Monoclinic HgAl3GaSb4Te from first principles

This crystal was built from HgGa4Sb4Te (R3m; itself a constructed crystal) by replacing 75% of the Ga by Al in an ordered pattern.

How was it computed?
The geometry is from r2SCAN (VASP, 450 eV cutoff) under symmetry constraints. Values from the hybrid HSE06 (VASP) and PBEsol (VASP) follow a separate relaxation.

Computing times, on virtual CPUs of a shared Intel Xeon server
Method | k-points | One run
r2SCAN (VASP) | 5×3×1 | not given
r2SCAN (GPAW) | 5×3×1 | 27 min on 8 CPUs
PBEsol (VASP) | 5×3×1 | not given
HSE06 (VASP) | 4×2×1 | not given
One run is the wall time to compute the 20-atom cell from scratch, at fixed geometry with those k-points, plus any analysis of its bands, orbitals and charges, which differs between methods. Semilocal runs correct the energies, forces and stresses of HSE06 (VASP) for a coarse k-mesh, and a single run's time leaves them out.

Spin-orbit coupling is left out of the properties listed below, though the crystal holds Hg, Sb and Te. The HSE06 k-mesh is coarse, which can put its gap about 0.05 eV off.

What does the calculation predict?
Method | Band gap (eV) | Formation energy (eV/atom) | Volume per atom (Å³) | Harmonic-mean electron mass (m_e)
r2SCAN | 0.83 | −0.236 | 30.43 | 0.077
HSE06 | 1.20 | −0.275 | 30.29 | n/a
PBEsol | 0.45 | −0.115 | 30.08 | 0.044

In r2SCAN the valence edge is mainly Sb p and Te p.

Where are the atoms?
The crystal is monoclinic (Pm). Its primitive cell in fractional coordinates:
a, b, c = 4.413, 7.615, 18.28 Å; α, β, γ = 97.87°, 90°, 90°
Ga 0 0.1953 0.5888
Ga 0 0.7992 0.3932
Al 0.5 0.696 0.5883
Al 0.5 0.8987 0.197
Al 0 0.3999 0.1973
Al 0.5 0.095 0.7835
Al 0 0.595 0.7835
Al 0.5 0.2984 0.3935
Sb 0 0.0504 0.1508
Sb 0.5 0.5499 0.1503
Sb 0 0.2455 0.736
Sb 0.5 0.746 0.7362
Sb 0.5 0.9483 0.3451
Sb 0 0.4501 0.3455
Sb 0 0.847 0.5402
Sb 0.5 0.3454 0.5411
Te 0.5 0.142 0.9283
Te 0 0.642 0.9283
Hg 0 0.9994 0.0002
Hg 0.5 0.4991 0.9998